Relaxed structures: Pnma GdGaO3(100) on Pnma GeSe(001)

2 cells of GdGaO3(100) on 2 of GeSe(001), with [010] along [010]; the film is strained by +3.2% and −0.1% in the plane and −1.1% along its normal. The learned potential PET-MAD placed the film on the substrate, for up to three pairs of terminations. DFT then relaxed up to 6 Å on each side of the interface, with the rest of the substrate held and the rest of the film rigid, and the same atoms of each slab alone.

The interface (28 Ga, 28 Gd, 40 Ge, 84 O and 40 Se atoms), relaxed in r2SCAN+rVV10:
220
Lattice="7.5709 0 0 0 10.9043 0 0 0 56" pbc="T T F"
Ge 2.84 0.512 6.552
Ge 6.625 0.512 6.552
Se 2.836 9.196 7.832
Se 6.622 9.196 7.832
Se 0.948 1.534 7.912
Se 4.733 1.534 7.912
Ge 0.944 4.102 8.377
Ge 4.729 4.102 8.377
Ge 0.943 9.579 9.512
Ge 4.728 9.579 9.512
Se 2.836 3.809 10.045
Se 6.622 3.809 10.045
Se 0.948 7.088 10.127
Se 4.733 7.088 10.127
Ge 2.839 1.29 10.697
Ge 6.625 1.29 10.697
Ge 2.841 6.818 11.822
Ge 6.627 6.818 11.822
Se 0.946 1.612 12.384
Se 4.732 1.612 12.384
Se 2.839 9.292 12.487
Se 6.625 9.292 12.487
Ge 0.946 4.108 12.967
Ge 4.732 4.108 12.967
Ge 0.946 9.56 14.189
Ge 4.732 9.56 14.189
Se 2.839 3.84 14.669
Se 6.625 3.84 14.669
Se 0.946 7.064 14.772
Se 4.732 7.064 14.772
Ge 2.839 1.344 15.252
Ge 6.625 1.344 15.252
Ge 2.839 6.796 16.475
Ge 6.625 6.796 16.475
Se 0.946 1.612 16.955
Se 4.732 1.612 16.955
Se 2.839 9.292 17.058
Se 6.625 9.292 17.058
Ge 0.946 4.108 17.538
Ge 4.732 4.108 17.538
Ge 0.946 9.56 18.76
Ge 4.732 9.56 18.76
Se 2.839 3.84 19.24
Se 6.625 3.84 19.24
Se 0.946 7.064 19.343
Se 4.732 7.064 19.343
Ge 2.839 1.344 19.823
Ge 6.625 1.344 19.823
Ge 2.839 6.796 21.046
Ge 6.625 6.796 21.046
Se 0.946 1.612 21.526
Se 4.732 1.612 21.526
Se 2.839 9.292 21.629
Se 6.625 9.292 21.629
Ge 0.946 4.108 22.109
Ge 4.732 4.108 22.109
Ge 0.946 9.56 23.332
Ge 4.732 9.56 23.332
Se 2.839 3.84 23.811
Se 6.625 3.84 23.811
Se 0.946 7.061 24.044
Se 4.731 7.062 24.057
Ge 2.827 1.326 24.285
Ge 6.636 1.326 24.285
Ge 2.835 6.94 25.768
Ge 6.627 6.94 25.768
Se 4.731 1.713 25.941
Se 0.946 1.715 26.009
Se 2.834 9.48 26.063
Se 6.628 9.48 26.063
Ge 0.945 10.485 27.45
Ge 4.731 10.509 27.454
Ge 2.865 3.756 27.964
Ge 6.585 3.755 27.965
Se 4.722 7.642 29.102
Se 0.936 7.505 29.228
Se 4.725 2.767 29.318
Ge 2.948 5.967 29.364
Ge 6.494 5.967 29.363
Se 0.94 3.086 29.497
O 3.031 5.898 31.226
O 6.406 5.897 31.225
O 2.981 0.543 31.322
O 6.456 0.542 31.321
Gd 0.932 1.368 31.821
Gd 0.932 6.946 32.096
O 4.718 9.22 32.152
Gd 4.718 1.56 32.257
O 4.717 3.807 32.307
Ga 2.933 9.863 32.288
Ga 6.503 9.863 32.289
O 0.933 10.001 32.311
Ga 2.892 4.335 32.36
Ga 6.543 4.336 32.362
O 0.933 4.761 32.445
Gd 4.718 7.023 32.501
O 2.399 2.677 33.239
O 7.035 2.678 33.238
O 2.527 8.084 33.207
O 6.907 8.085 33.207
O 3.203 5.42 33.904
O 6.233 5.423 33.903
O 3.107 10.754 33.974
O 6.33 10.755 33.974
Gd 0.935 9.688 34.617
O 4.715 2.05 34.679
Gd 0.936 4.183 34.656
O 4.715 7.576 34.778
Ga 2.846 1.548 34.891
Ga 6.588 1.551 34.891
O 0.933 6.501 35.022
Ga 2.852 7.021 34.964
Ga 6.582 7.027 34.962
O 0.933 1.052 35.069
Gd 4.72 4.297 35.226
Gd 4.72 9.821 35.271
O 2.462 3.163 36.032
O 6.982 3.17 36.027
O 7.028 8.611 36.048
O 2.416 8.604 36.053
O 3.238 0.431 36.56
O 6.186 0.461 36.554
O 3.238 5.883 36.56
O 6.186 5.913 36.554
Gd 0.928 1.619 37.347
Gd 0.928 7.071 37.347
O 4.736 3.686 37.495
O 4.736 9.138 37.495
Ga 2.824 4.264 37.667
Ga 6.609 4.265 37.668
Ga 2.824 9.716 37.667
Ga 6.609 9.717 37.668
O 0.911 4.843 37.838
O 0.911 10.295 37.838
Gd 4.719 1.46 37.985
Gd 4.719 6.912 37.985
O 2.411 2.645 38.773
O 7.032 2.614 38.78
O 2.411 8.097 38.773
O 7.032 8.066 38.78
O 3.246 5.341 39.288
O 6.195 5.371 39.294
O 3.246 10.793 39.288
O 6.195 10.823 39.294
Gd 0.934 4.182 40.084
Gd 0.934 9.634 40.084
O 4.697 2.115 40.231
O 4.697 7.567 40.231
Ga 2.824 1.537 40.401
Ga 6.609 1.538 40.401
Ga 2.824 6.989 40.401
Ga 6.609 6.99 40.401
O 0.952 0.958 40.572
O 0.952 6.41 40.572
Gd 4.713 4.345 40.72
Gd 4.713 9.797 40.72
O 2.401 3.186 41.514
O 7.025 3.156 41.51
O 2.401 8.638 41.514
O 7.025 8.608 41.51
O 3.238 0.431 42.03
O 6.186 0.461 42.023
O 3.238 5.883 42.03
O 6.186 5.913 42.023
Gd 0.928 1.619 42.817
Gd 0.928 7.071 42.817
O 4.736 3.686 42.965
O 4.736 9.138 42.965
Ga 2.824 4.264 43.137
Ga 6.609 4.265 43.137
Ga 2.824 9.716 43.137
Ga 6.609 9.717 43.137
O 0.911 4.843 43.307
O 0.911 10.295 43.307
Gd 4.719 1.46 43.455
Gd 4.719 6.912 43.455
O 2.411 2.645 44.243
O 7.032 2.614 44.25
O 2.411 8.097 44.243
O 7.032 8.066 44.25
O 3.237 5.388 44.742
O 6.183 5.383 44.745
O 3.237 10.84 44.742
O 6.183 10.835 44.745
Gd 0.928 4.195 45.502
Gd 0.928 9.647 45.502
O 4.713 2.085 45.793
O 4.713 7.537 45.793
Ga 2.793 1.527 45.883
Ga 6.638 1.524 45.886
Ga 2.793 6.98 45.883
Ga 6.638 6.976 45.886
O 0.933 0.946 46.087
O 0.933 6.398 46.087
Gd 4.713 4.407 46.213
Gd 4.713 9.859 46.213
O 2.429 3.209 46.837
O 7 3.211 46.835
O 2.429 8.662 46.837
O 7 8.664 46.835
O 3.209 0.39 47.535
O 6.222 0.39 47.53
O 3.209 5.842 47.535
O 6.222 5.842 47.53
Gd 0.932 1.525 48.399
Gd 0.932 6.977 48.399
O 4.716 3.91 48.463
Ga 2.687 4.105 48.502
Ga 6.744 4.102 48.502
O 4.716 9.362 48.463
Ga 2.687 9.557 48.502
Ga 6.744 9.554 48.502
Gd 4.717 1.726 48.716
Gd 4.717 7.178 48.716
O 0.928 4.822 48.858
O 0.928 10.274 48.858
O 2.68 2.455 49.427
O 6.756 2.452 49.424
O 2.68 7.907 49.427
O 6.756 7.904 49.424

The strained slab of Pnma GdGaO3(100) alone (28 Ga, 28 Gd and 84 O atoms), relaxed in r2SCAN+rVV10:
140
Lattice="7.5709 0 0 0 10.9043 0 0 0 32" pbc="T T F"
O 2.964 0.624 6.938
O 6.467 0.624 6.938
O 2.964 6.076 6.939
O 6.467 6.076 6.939
O 4.716 3.754 7.56
O 4.716 9.208 7.56
Gd 0.93 1.386 7.662
Gd 0.93 6.834 7.669
Ga 2.951 4.442 7.877
Ga 6.481 4.443 7.877
O 0.93 4.604 7.888
Ga 2.95 9.895 7.877
Ga 6.481 9.896 7.878
O 0.93 10.061 7.89
Gd 4.715 1.558 7.994
Gd 4.715 7.012 7.992
O 2.465 2.73 8.862
O 6.965 2.73 8.863
O 2.465 8.184 8.861
O 6.965 8.184 8.862
O 3.186 5.367 9.538
O 6.247 5.369 9.536
O 3.187 10.82 9.537
O 6.246 10.822 9.536
Gd 0.933 4.166 10.184
Gd 0.933 9.621 10.185
O 4.713 2.126 10.327
O 4.714 7.578 10.326
Ga 2.855 1.58 10.52
Ga 6.575 1.585 10.519
Ga 2.855 7.032 10.52
Ga 6.575 7.037 10.519
O 0.931 1.05 10.567
O 0.931 6.501 10.563
Gd 4.718 4.353 10.877
Gd 4.718 9.806 10.877
O 7.016 8.621 11.65
O 2.424 3.162 11.655
O 7.016 3.169 11.65
O 2.424 8.614 11.655
O 3.237 0.45 12.158
O 6.185 0.48 12.152
O 3.237 5.902 12.158
O 6.185 5.932 12.152
Gd 0.926 1.637 12.945
Gd 0.926 7.09 12.945
O 4.735 3.704 13.094
O 4.735 9.156 13.094
Ga 2.822 4.283 13.265
Ga 6.608 4.284 13.266
Ga 2.822 9.735 13.265
Ga 6.608 9.736 13.266
O 0.91 4.861 13.436
O 0.91 10.313 13.436
Gd 4.718 1.478 13.583
Gd 4.718 6.93 13.583
O 7.03 2.632 14.378
O 2.41 2.663 14.371
O 2.41 8.116 14.371
O 7.03 8.085 14.378
O 3.244 5.36 14.887
O 6.193 5.389 14.892
O 3.244 10.812 14.887
O 6.193 10.841 14.892
Gd 0.933 4.201 15.682
Gd 0.933 9.653 15.682
O 4.695 2.134 15.829
O 4.695 7.586 15.829
Ga 2.823 1.555 16
Ga 6.608 1.556 16
Ga 2.823 7.007 16
Ga 6.608 7.008 16
O 0.951 0.976 16.17
O 0.951 6.429 16.17
Gd 4.712 4.364 16.319
Gd 4.712 9.816 16.319
O 2.399 3.205 17.112
O 7.023 3.175 17.109
O 7.023 8.627 17.109
O 2.399 8.657 17.112
O 3.237 0.45 17.628
O 6.185 0.48 17.622
O 3.237 5.902 17.628
O 6.185 5.932 17.622
Gd 0.926 1.637 18.415
Gd 0.926 7.09 18.415
O 4.735 3.704 18.564
O 4.735 9.156 18.564
Ga 2.822 4.283 18.735
Ga 6.608 4.284 18.736
Ga 2.822 9.735 18.735
Ga 6.608 9.736 18.736
O 0.91 4.861 18.906
O 0.91 10.313 18.906
Gd 4.718 1.478 19.053
Gd 4.718 6.93 19.053
O 7.03 2.632 19.848
O 2.41 2.663 19.841
O 2.41 8.116 19.841
O 7.03 8.085 19.848
O 3.236 5.407 20.34
O 6.182 5.402 20.343
O 3.236 10.859 20.34
O 6.182 10.854 20.343
Gd 0.927 4.214 21.1
Gd 0.927 9.666 21.1
O 4.711 2.104 21.391
O 4.711 7.556 21.391
Ga 2.791 1.546 21.482
Ga 6.637 1.543 21.484
Ga 2.791 6.998 21.482
Ga 6.637 6.995 21.484
O 0.932 0.965 21.685
O 0.932 6.417 21.685
Gd 4.711 4.425 21.811
Gd 4.711 9.877 21.811
O 2.428 3.228 22.435
O 6.998 3.23 22.433
O 2.428 8.68 22.435
O 6.998 8.682 22.433
O 3.208 0.408 23.133
O 6.221 0.408 23.128
O 3.208 5.86 23.133
O 6.221 5.86 23.128
Gd 0.93 1.543 23.998
Gd 0.93 6.995 23.998
O 4.715 3.929 24.062
Ga 2.686 4.123 24.101
Ga 6.742 4.12 24.1
O 4.715 9.381 24.062
Ga 2.686 9.575 24.101
Ga 6.742 9.572 24.1
Gd 4.715 1.744 24.314
Gd 4.715 7.196 24.314
O 0.927 4.84 24.457
O 0.927 10.292 24.457
O 2.679 2.473 25.025
O 6.754 2.47 25.023
O 2.679 7.926 25.025
O 6.754 7.922 25.023
